Relaxed structures: In0.75Al0.25As0.625Sb0.375/In0.75Al0.25Sb on InAs0.5Sb0.5(001)

Each layer is strained to the substrate's lattice, and an alloy is one quasirandom cell.

Bulk In0.75Al0.25As0.625Sb0.375, strained in its (001) plane (4 Al, 10 As, 12 In and 6 Sb atoms), relaxed in r2SCAN+rVV10:
32
Lattice="8.9194 0 0 0 8.9194 0 0 0 11.9265" pbc="T T T"
In 8.872 0.147 0.794
In 4.489 0.057 0.915
In 8.873 4.335 0.854
In 4.486 4.41 0.976
As 2.197 0.045 2.287
As 2.195 4.419 2.303
As 6.71 0.136 2.405
As 6.709 4.328 2.419
In 2.17 6.682 3.705
In 6.749 6.682 3.714
In 2.256 2.24 3.796
Al 6.681 2.245 3.795
As 8.82 2.248 5.078
As 4.57 2.268 5.227
As 8.913 6.654 5.193
Sb 4.47 6.667 5.357
In 8.879 0.026 6.514
Al 4.507 0.168 6.592
In 8.89 4.406 6.634
Al 4.498 4.3 6.743
Sb 2.293 0.04 8.047
As 2.307 4.396 8.011
As 6.625 4.323 8.128
Sb 6.635 0.113 8.175
In 2.27 6.573 9.547
In 6.659 6.572 9.568
In 2.142 2.326 9.662
Al 6.778 2.35 9.66
Sb 4.544 2.27 11.14
As 8.815 2.283 11.102
Sb 0 6.665 11.205
Sb 4.467 6.66 11.277

Bulk In0.75Al0.25Sb, strained in its (001) plane (4 Al, 12 In and 16 Sb atoms), relaxed in r2SCAN+rVV10:
32
Lattice="8.9194 0 0 0 8.9194 0 0 0 13.1189" pbc="T T T"
In 4.472 0.019 0.794
In 8.907 0.022 0.791
Al 4.474 4.44 0.8
In 8.908 4.44 0.796
Sb 2.328 4.448 2.381
Sb 6.593 4.458 2.402
Sb 2.24 0.008 2.461
Sb 6.68 0 2.482
In 2.286 2.25 4.12
In 6.635 2.25 4.123
In 2.286 6.668 4.123
In 6.637 6.668 4.125
Sb 0 2.239 5.716
Sb 8.912 6.68 5.737
Sb 4.461 2.231 5.897
Sb 4.473 6.688 5.917
Al 4.477 0.013 7.407
In 8.899 0.013 7.407
Al 4.478 4.447 7.404
In 8.899 4.447 7.405
Sb 2.316 4.459 8.942
Sb 2.324 0 8.964
Sb 6.591 0.086 9.043
Sb 6.601 4.375 9.022
In 2.272 2.243 10.64
Al 6.642 2.244 10.636
In 2.277 6.677 10.636
In 6.644 6.678 10.633
Sb 8.831 2.232 12.173
Sb 4.545 2.316 12.296
Sb 0.001 6.691 12.253
Sb 4.461 6.602 12.377

A superlattice of the two layers (10 Al, 17 As, 38 In and 31 Sb atoms), relaxed in r2SCAN:
96
Lattice="8.9194 0 0 0 8.9194 0 0 0 37.5682" pbc="T T T"
In 4.48 0.014 0.926
In 8.898 0.045 0.904
In 4.48 4.437 0.897
In 8.899 4.411 0.911
As 2.237 4.45 2.326
As 2.229 0.003 2.361
As 6.69 0.115 2.439
As 6.682 4.336 2.402
In 2.267 2.246 3.802
Al 6.673 2.25 3.798
In 2.204 6.666 3.79
In 6.725 6.665 3.753
As 8.82 2.254 5.083
As 8.906 6.647 5.22
As 4.575 2.274 5.252
Sb 4.487 6.66 5.441
In 8.875 0.031 6.535
Al 4.511 0.179 6.628
In 8.888 4.402 6.664
Al 4.503 4.289 6.791
As 2.308 4.393 8.048
Sb 2.293 0.044 8.074
Sb 6.635 0.12 8.21
As 6.627 4.318 8.17
In 2.278 6.575 9.582
In 6.654 6.573 9.605
In 2.146 2.325 9.7
Al 6.776 2.351 9.698
As 8.813 2.284 11.124
Sb 4.548 2.282 11.19
Sb 0.001 6.673 11.231
Sb 4.468 6.658 11.331
In 8.864 0.158 12.745
In 8.869 4.336 12.796
In 4.491 0.067 12.888
In 4.491 4.412 12.977
As 2.183 0.069 14.236
As 2.166 4.416 14.268
As 6.719 0.151 14.375
As 6.741 4.336 14.404
In 2.115 6.703 15.628
In 6.79 6.704 15.691
In 2.217 2.242 15.777
Al 6.705 2.248 15.784
As 8.815 2.229 17.146
As 4.563 2.32 17.151
Sb 4.437 6.613 17.209
As 0.009 6.704 17.22
Al 4.477 4.33 18.627
In 8.902 4.44 18.647
In 8.898 0.03 18.654
In 4.474 0.119 18.662
Sb 2.333 4.425 20.22
Sb 6.584 4.444 20.247
Sb 2.235 0.025 20.32
Sb 6.678 0.01 20.35
In 2.298 6.66 21.949
In 2.269 2.255 21.988
In 6.649 2.256 21.99
In 6.623 6.659 21.964
Sb 8.918 2.243 23.596
Sb 8.914 6.675 23.566
Sb 4.46 2.232 23.747
Sb 4.469 6.685 23.765
Al 4.475 0.011 25.252
Al 4.475 4.446 25.253
In 8.898 4.461 25.268
In 8.898 8.918 25.26
Sb 2.32 4.46 26.799
Sb 2.326 8.917 26.816
Sb 6.586 0.082 26.893
Sb 6.593 4.377 26.877
In 2.28 2.24 28.497
Al 6.634 2.242 28.488
In 2.289 6.677 28.492
In 6.635 6.679 28.486
Sb 8.831 2.232 30.011
Sb 0.001 6.689 30.087
Sb 4.546 2.313 30.171
Sb 4.464 6.603 30.247
In 8.904 0.02 31.74
In 8.906 4.441 31.748
In 4.473 0.013 31.796
Al 4.474 4.444 31.797
Sb 2.303 4.455 33.356
Sb 6.617 4.463 33.381
Sb 2.212 8.914 33.435
Sb 6.706 8.909 33.461
In 2.247 2.245 35.078
In 6.675 2.246 35.092
In 2.231 6.666 35.118
In 6.696 6.665 35.121
Sb 0.006 2.24 36.739
Sb 4.455 2.219 36.777
Sb 4.472 6.692 36.811
Sb 8.913 6.676 36.827
